Relaxed point defects in ZnAl10O16 (R3m)

Each is one defect in a periodic cell, named by the atoms that it adds and removes. Nearby atoms may have rearranged, and its site needn't be the most stable one. Unless it was free, the lattice is the bulk crystal's, which may come from another functional.

Al in place of one O atom (Al31O47Zn3, charge -1), loosely relaxed in r2SCAN:
81
Lattice="-2.828 -1.6328 -9.0389 -8.484 -4.8983 0 -8.484 4.8983 0" pbc="T T T"
Zn -14.139 -1.618 -8.976
Zn -8.485 -1.628 -9.014
O -11.412 0.088 -8.571
O -11.314 -4.717 -8.478
O -12.551 -2.555 -8.452
O -15.736 -2.54 -8.486
O -6.898 -2.546 -8.479
O -4.443 -2.528 -8.475
O -5.677 0.003 -8.483
O -14.166 0.231 -8.467
O -8.51 0.208 -8.458
O -9.736 2.363 -8.464
O -8.482 -4.892 -8.446
O -10.076 -2.529 -8.421
Al -12.737 0.826 -7.364
Al -9.951 0.827 -7.374
Al -12.773 -4.123 -7.336
Al -9.884 -4.066 -7.279
Al -7.088 -4.064 -7.316
Al -16.961 -1.576 -7.327
Al -11.351 -1.613 -7.331
Al -5.683 -1.618 -7.331
Al -7.089 0.803 -7.306
O -7.051 -0.836 -6.46
O -9.889 -5.696 -6.432
O -11.397 -3.451 -6.357
O -14.158 -3.284 -6.45
O -8.449 -3.262 -6.442
O -15.58 -0.762 -6.431
O -12.831 -0.774 -6.435
O -4.307 -0.823 -6.445
O -11.396 1.681 -6.412
O -8.373 1.793 -6.363
O -5.666 -3.252 -6.305
Al -14.214 -1.652 -5.818
Al -2.855 -1.565 -5.828
Al -8.486 -1.617 -5.657
Al -10.445 -0.489 -5.395
Al -8.52 1.387 -4.653
Al -11.129 -3.1 -4.643
Al -5.656 -3.261 -4.526
O -14.15 -1.633 -3.958
O -2.842 -1.616 -3.969
O -9.869 -4.077 -3.857
O -5.6 -1.638 -3.863
O -15.516 0.772 -3.864
O -12.734 0.819 -3.862
O -10.048 0.766 -3.865
O -4.125 0.928 -3.888
O -8.513 3.097 -3.888
O -11.346 -1.49 -3.825
O -7.058 0.79 -3.844
O -8.33 -1.721 -3.712
Al -15.634 -0.875 -3.053
Al -9.846 4.071 -3.059
Al -8.435 -3.366 -2.961
Al -4.236 -0.71 -3.048
Al -5.617 1.592 -3.035
Al -6.958 -0.811 -2.948
Al -12.733 -0.749 -2.904
Al -11.374 1.613 -2.923
Al -9.893 -0.824 -2.82
O -16.96 -0.065 -1.998
O -5.598 0.025 -1.976
O -11.324 0.024 -1.898
O -12.837 -2.368 -1.781
O -14.128 -0.115 -1.764
O -2.83 -0.121 -1.794
O -12.62 2.505 -1.773
O -10.043 2.518 -1.823
O -6.949 2.519 -1.796
O -9.807 -2.395 -1.736
O -7.125 -2.403 -1.687
O -8.486 -0.103 -1.744
Al -8.499 1.677 -1.296
Al -11.336 -3.276 -1.238
Al -14.118 1.626 -1.191
Al -14.15 -1.625 -0.584
Al -2.84 -1.615 -0.602
Al -8.459 -1.647 -0.548
Zn -0.013 -0.007 -0.018

Al in place of one O atom (Al31O47Zn3, charge -3), loosely relaxed in r2SCAN:
81
Lattice="-2.828 -1.6328 -9.0389 -8.484 -4.8983 0 -8.484 4.8983 0" pbc="T T T"
O -6.871 -2.527 -8.457
O -8.52 -4.782 -8.393
O -11.346 -4.674 -8.387
O -15.736 -2.475 -8.379
O -12.611 -2.508 -8.4
O -10.122 -2.496 -8.363
O -5.641 0.054 -8.385
O -14.127 0.202 -8.37
O -12.863 2.342 -8.418
O -11.311 0.047 -8.32
O -8.561 0.307 -8.276
O -9.723 2.456 -8.311
Al -5.672 -1.633 -7.452
Al -12.717 -4.033 -7.358
Al -7.112 0.881 -7.386
Al -7.12 -4.032 -7.321
Al -9.91 -3.977 -7.239
Al -11.286 -1.581 -7.223
Al -17.03 -1.517 -7.248
Al -12.698 0.845 -7.237
Al -9.94 0.908 -7.198
O -8.47 -3.195 -6.376
O -15.605 -0.752 -6.439
O -12.728 -0.786 -6.402
O -4.425 -0.797 -6.446
O -9.946 -5.598 -6.342
O -5.677 -3.253 -6.285
O -9.908 -0.722 -6.325
O -6.973 -0.739 -6.323
O -11.353 1.755 -6.331
O -14.161 -3.358 -6.235
O -11.387 -3.219 -6.219
O -8.459 1.72 -6.207
Al -14.181 -1.534 -5.786
Al -8.513 -1.578 -5.736
Al -2.9 -1.457 -5.621
Al -5.642 -0.031 -5.065
Al -14.172 1.543 -4.495
O -3.93 0.07 -4.405
Al -8.418 1.621 -4.426
Al -11.498 -3.27 -4.223
O -14.243 -1.153 -4.11
O -7.06 0.545 -4.054
O -5.712 -1.611 -4.045
O -11.245 -1.516 -4.032
O -8.504 -1.635 -3.904
O -12.696 0.89 -3.854
O -9.949 -4.077 -3.824
O -7.161 -3.98 -3.85
O -9.803 0.782 -3.81
O -11.138 3.095 -3.848
O -8.42 3.248 -3.823
Al -12.711 -0.807 -3.082
Al -9.957 -0.838 -2.992
Al -9.806 4.064 -2.963
Al -8.567 -3.301 -2.941
Al -15.569 -0.712 -2.906
Al -11.236 1.521 -2.935
Al -7.053 -0.866 -2.827
Al -4.174 -0.831 -2.778
Al -4.909 1.801 -2.377
O -8.55 -4.853 -1.95
O -11.287 -0.06 -1.984
O -7.4 -2.487 -1.738
O -9.795 -2.311 -1.735
O -5.649 -1.062 -1.681
O -2.663 -0.331 -1.735
O -8.385 -0.074 -1.7
O -14.269 0.148 -1.664
O -12.41 2.325 -1.723
O -9.922 2.376 -1.676
O -7.217 2.834 -1.545
Al -11.316 -3.322 -1.272
Al -5.682 -2.955 -1.198
Al -8.412 1.662 -1.089
Al -14.198 -1.471 -0.605
Al -11.214 3.16 -0.564
Al -8.495 -1.59 -0.524
Zn -5.315 0.416 -0.419
Zn -11.356 0.036 -0.063
Zn -8.443 -4.873 -0.023

Al in place of one O atom (Al31O47Zn3, charge +2, atomic moments summing to 0.5 μB), loosely relaxed in r2SCAN:
81
Lattice="-2.828 -1.6328 -9.0389 -8.484 -4.8983 0 -8.484 4.8983 0" pbc="T T T"
Zn -19.75 -1.637 -9.037
Zn -14.125 -1.603 -9.029
Zn -8.486 -1.63 -8.987
O -8.475 -4.874 -8.392
O -11.293 -4.702 -8.395
O -15.698 -2.543 -8.433
O -12.55 -2.538 -8.396
O -10.07 -2.542 -8.385
O -6.879 -2.526 -8.398
O -11.307 0.011 -8.39
O -14.125 0.221 -8.391
O -8.46 0.209 -8.428
O -12.863 2.365 -8.394
O -9.691 2.35 -8.41
O -5.597 -0.01 -8.343
Al -12.678 -4.061 -7.365
Al -5.627 -1.648 -7.37
Al -7.068 0.838 -7.409
Al -16.969 -1.599 -7.286
Al -11.29 -1.594 -7.258
Al -15.558 0.813 -7.269
Al -12.689 0.808 -7.256
Al -9.904 0.829 -7.282
Al -9.858 -4.071 -7.25
O -9.889 -5.694 -6.381
O -8.453 -3.244 -6.377
O -15.56 -0.814 -6.407
O -12.704 -0.814 -6.378
O -9.872 -0.786 -6.387
O -11.301 1.644 -6.375
O -14.127 -3.378 -6.267
O -5.638 -3.224 -6.254
O -6.942 -0.734 -6.257
O -8.437 1.629 -6.273
O -11.323 -3.262 -6.242
O -4.335 -0.738 -6.233
Al -14.141 -1.595 -5.774
Al -8.484 -1.62 -5.742
Al -11.279 3.268 -5.74
Al -5.653 0.038 -5.09
Al -11.32 -3.24 -4.452
Al -5.657 -3.242 -4.476
Al -8.475 1.649 -4.487
O -14.194 -1.589 -3.961
O -8.459 -1.591 -3.902
O -2.845 -1.623 -3.9
O -5.649 -1.481 -3.948
O -6.954 0.786 -3.947
O -4.348 0.776 -3.944
O -8.492 3.266 -3.855
O -9.929 -4.066 -3.834
O -7.075 -4.015 -3.846
O -11.361 -1.626 -3.816
O -9.856 0.815 -3.828
O -12.745 0.864 -3.822
Al -8.501 -3.296 -2.958
Al -15.616 -0.752 -2.981
Al -11.294 1.578 -2.963
Al -9.846 4.11 -2.954
Al -12.745 -0.764 -2.934
Al -9.965 -0.799 -2.943
Al -7.065 -0.766 -2.824
Al -4.223 -0.792 -2.806
Al -5.589 1.744 -2.741
O -8.486 -4.877 -1.948
O -11.326 0.008 -1.936
O -5.642 0.039 -1.922
O -7.064 2.522 -1.751
O -9.683 -2.353 -1.75
O -4.163 -2.362 -1.732
O -7.117 -2.322 -1.738
O -2.783 -0.193 -1.744
O -8.453 -0.084 -1.728
O -14.199 -0.043 -1.738
O -10.026 2.489 -1.736
Al -11.284 -3.248 -1.212
Al -5.657 -3.237 -1.148
Al -8.525 1.649 -1.148
Al -14.137 -1.597 -0.613
Al -8.459 -1.617 -0.533
Al -11.283 3.251 -0.535

Al in place of one O atom (Al31O47Zn3, charge +4, atomic moments summing to 0.4 μB), loosely relaxed in r2SCAN:
81
Lattice="-2.828 -1.6328 -9.0389 -8.484 -4.8983 0 -8.484 4.8983 0" pbc="T T T"
Zn -11.295 -6.515 -9.013
Zn -14.132 -1.582 -9.03
Zn -8.506 -1.638 -8.982
O -11.31 -4.693 -8.393
O -15.707 -2.543 -8.443
O -12.563 -2.526 -8.401
O -10.078 -2.541 -8.382
O -6.896 -2.522 -8.417
O -4.399 -2.515 -8.408
O -16.959 0.001 -8.392
O -11.303 0.024 -8.39
O -5.63 0.016 -8.395
O -14.127 0.227 -8.392
O -8.465 0.216 -8.447
O -9.738 2.382 -8.361
Al -12.683 -4.041 -7.362
Al -5.65 -1.654 -7.382
Al -7.09 0.848 -7.4
Al -11.295 -1.588 -7.259
Al -15.562 0.809 -7.269
Al -12.701 0.815 -7.255
Al -9.861 -4.068 -7.249
Al -16.977 -1.579 -7.238
Al -9.933 0.831 -7.246
O -9.894 -5.675 -6.352
O -8.455 -3.254 -6.375
O -15.549 -0.819 -6.375
O -12.699 -0.806 -6.354
O -9.881 -0.784 -6.375
O -11.324 1.65 -6.364
O -14.139 -3.383 -6.27
O -5.654 -3.213 -6.275
O -6.954 -0.734 -6.281
O -4.352 -0.731 -6.259
O -8.453 1.632 -6.28
O -11.332 -3.255 -6.244
Al -14.126 -1.607 -5.766
Al -8.493 -1.63 -5.75
Al -2.809 -1.62 -5.747
Al -5.659 0.007 -5.129
Al -11.309 -3.262 -4.473
Al -5.663 -3.219 -4.512
Al -8.504 1.639 -4.509
O -5.659 -1.478 -3.958
O -6.984 0.757 -3.981
O -14.105 -1.641 -3.877
O -8.468 -1.613 -3.894
O -2.828 -1.59 -3.894
O -4.361 0.781 -3.945
O -12.718 0.94 -3.874
O -9.92 -4.065 -3.809
O -7.031 -4.037 -3.829
O -9.87 0.81 -3.834
O -8.44 3.236 -3.826
O -11.38 -1.689 -3.725
Al -12.69 -0.631 -3.06
Al -8.474 -3.308 -2.962
Al -15.586 -0.755 -2.979
Al -11.267 1.621 -2.963
Al -9.816 4.105 -2.967
Al -9.951 -0.788 -2.934
Al -5.737 1.618 -2.9
Al -7.075 -0.815 -2.826
Al -4.23 -0.799 -2.821
O -11.329 0.028 -1.954
O -16.938 0.01 -1.938
O -5.65 0.04 -1.937
O -14.088 -0.158 -1.751
O -9.729 -2.361 -1.725
O -7.122 -2.362 -1.736
O -4.15 -2.356 -1.742
O -8.448 -0.086 -1.736
O -2.825 -0.108 -1.741
O -9.996 2.53 -1.738
O -6.914 2.499 -1.737
Al -11.156 -3.304 -1.156
Al -14.115 1.627 -1.147
Al -8.496 1.655 -1.144
Al -8.458 -1.611 -0.519
Al -14.232 -1.548 -0.483
Al -11.291 3.256 -0.531

Al in place of one O atom (Al31O47Zn3, charge -2, atomic moments summing to 0.5 μB), loosely relaxed in r2SCAN:
81
Lattice="-2.828 -1.6328 -9.0389 -8.484 -4.8983 0 -8.484 4.8983 0" pbc="T T T"
O -8.506 -4.782 -8.405
O -11.337 -4.692 -8.373
O -15.725 -2.475 -8.374
O -12.607 -2.53 -8.39
O -10.121 -2.519 -8.362
O -6.85 -2.521 -8.448
O -11.316 0.02 -8.351
O -5.597 0.012 -8.361
O -14.122 0.198 -8.399
O -12.843 2.345 -8.406
O -8.542 0.281 -8.252
O -9.721 2.439 -8.3
Al -5.631 -1.645 -7.41
Al -7.097 0.878 -7.391
Al -12.698 -4.044 -7.328
Al -7.111 -4.038 -7.333
Al -16.997 -1.538 -7.253
Al -12.695 0.799 -7.268
Al -9.89 -3.999 -7.243
Al -11.285 -1.599 -7.228
Al -9.919 0.858 -7.221
O -9.912 -5.63 -6.353
O -8.458 -3.211 -6.377
O -15.587 -0.75 -6.44
O -12.731 -0.811 -6.407
O -11.33 1.662 -6.353
O -5.654 -3.257 -6.298
O -9.907 -0.753 -6.334
O -4.36 -0.787 -6.301
O -6.954 -0.745 -6.301
O -14.162 -3.373 -6.239
O -11.383 -3.253 -6.193
O -8.44 1.706 -6.203
Al -14.182 -1.556 -5.792
Al -8.507 -1.594 -5.75
Al -2.813 -1.603 -5.735
Al -5.692 -0.035 -5.053
Al -14.182 1.544 -4.511
Al -8.4 1.635 -4.424
Al -11.455 -3.219 -4.231
O -11.239 -1.479 -4.067
O -14.23 -1.265 -4.082
O -4.269 0.408 -4.073
O -5.72 -1.626 -4.047
O -7.03 0.595 -3.979
O -9.964 -4.08 -3.851
O -7.161 -4.008 -3.87
O -8.504 -1.624 -3.913
O -12.712 0.884 -3.867
O -11.255 3.19 -3.915
O -9.814 0.819 -3.838
O -8.45 3.266 -3.842
Al -12.695 -0.797 -3.082
Al -8.561 -3.304 -2.958
Al -9.954 -0.809 -3.002
Al -11.248 1.537 -2.962
Al -9.824 4.079 -2.98
Al -15.58 -0.722 -2.911
Al -7.075 -0.867 -2.827
Al -4.195 -0.932 -2.81
Al -4.831 1.896 -2.262
O -8.575 -4.839 -1.962
O -11.281 -0.036 -1.998
O -7.386 -2.465 -1.754
O -2.696 -0.325 -1.758
O -12.441 2.351 -1.753
O -9.785 -2.315 -1.741
O -5.655 -0.96 -1.725
O -8.412 -0.072 -1.712
O -14.315 0.174 -1.658
O -9.953 2.405 -1.727
O -7.234 2.837 -1.561
Al -11.263 -3.352 -1.268
Al -5.7 -2.954 -1.195
Al -8.436 1.667 -1.114
Al -14.218 -1.422 -0.606
Al -11.218 3.181 -0.564
Al -8.5 -1.595 -0.52
Zn -5.293 0.417 -0.383
Zn -11.346 0.016 -0.08
Zn -16.907 0.018 -0.043

Al in place of one Zn atom (Al31O48Zn2, charge +1), loosely relaxed in r2SCAN:
81
Lattice="-2.828 -1.6328 -9.0389 -8.484 -4.8983 0 -8.484 4.8983 0" pbc="T T T"
Zn -14.139 -1.635 -9.031
Zn -8.485 -1.632 -9.031
O -8.474 -4.893 -8.466
O -11.312 -4.824 -8.52
O -12.544 -2.597 -8.454
O -10.078 -2.597 -8.455
O -15.772 -2.532 -8.454
O -6.854 -2.533 -8.455
O -4.31 -2.488 -8.52
O -11.312 -0.013 -8.468
O -5.666 0.005 -8.468
O -14.104 0.228 -8.455
O -8.521 0.231 -8.455
O -9.833 2.41 -8.52
Al -12.763 -4.094 -7.311
Al -9.86 -4.094 -7.312
Al -7.065 -4.08 -7.324
Al -16.959 -1.593 -7.312
Al -11.311 -1.641 -7.323
Al -5.666 -1.595 -7.311
Al -12.698 0.788 -7.311
Al -9.928 0.79 -7.312
Al -7.075 0.819 -7.323
O -9.891 -5.711 -6.441
O -14.158 -3.277 -6.438
O -8.465 -3.278 -6.434
O -15.555 -0.795 -6.434
O -12.706 -0.828 -6.438
O -9.916 -0.827 -6.439
O -7.07 -0.795 -6.438
O -4.25 -0.813 -6.445
O -11.313 1.623 -6.445
O -11.306 -3.308 -6.312
O -5.63 -3.251 -6.312
O -8.516 1.658 -6.313
Al -14.138 -1.634 -5.818
Al -8.484 -1.631 -5.817
Al -2.831 -1.635 -5.803
Al -11.297 -3.281 -4.516
Al -14.15 1.626 -4.515
Al -8.491 1.652 -4.516
O -14.142 -1.633 -3.959
O -8.484 -1.635 -3.958
O -2.828 -1.633 -3.955
O -11.305 -1.652 -3.881
O -5.663 -1.645 -3.878
O -12.738 0.814 -3.877
O -9.894 0.826 -3.879
O -7.083 0.831 -3.881
O -4.229 0.813 -3.879
O -9.887 -4.091 -3.846
O -15.56 0.811 -3.848
O -8.486 3.278 -3.847
Al -8.482 -3.302 -2.985
Al -15.584 -0.8 -2.986
Al -12.678 -0.8 -3.006
Al -9.94 -0.789 -3.007
Al -7.03 -0.784 -3.007
Al -4.292 -0.796 -3
Al -11.318 1.579 -3
Al -5.652 1.581 -3.007
Al -9.866 4.099 -2.979
O -11.312 -0.003 -1.974
O -5.658 0.001 -1.973
O -8.484 -4.899 -1.835
O -12.842 -2.385 -1.782
O -9.791 -2.395 -1.784
O -7.176 -2.395 -1.784
O -4.127 -2.383 -1.781
O -14.146 -0.12 -1.784
O -8.484 -0.135 -1.782
O -2.823 -0.121 -1.783
O -10 2.512 -1.782
O -6.969 2.513 -1.784
Al -11.326 -3.258 -1.242
Al -14.127 1.64 -1.241
Al -8.484 1.615 -1.242
Al -8.484 -1.653 -0.602
Al -14.156 -1.623 -0.603
Al -2.813 -1.625 -0.6
Al -16.969 -0.002 -0.01
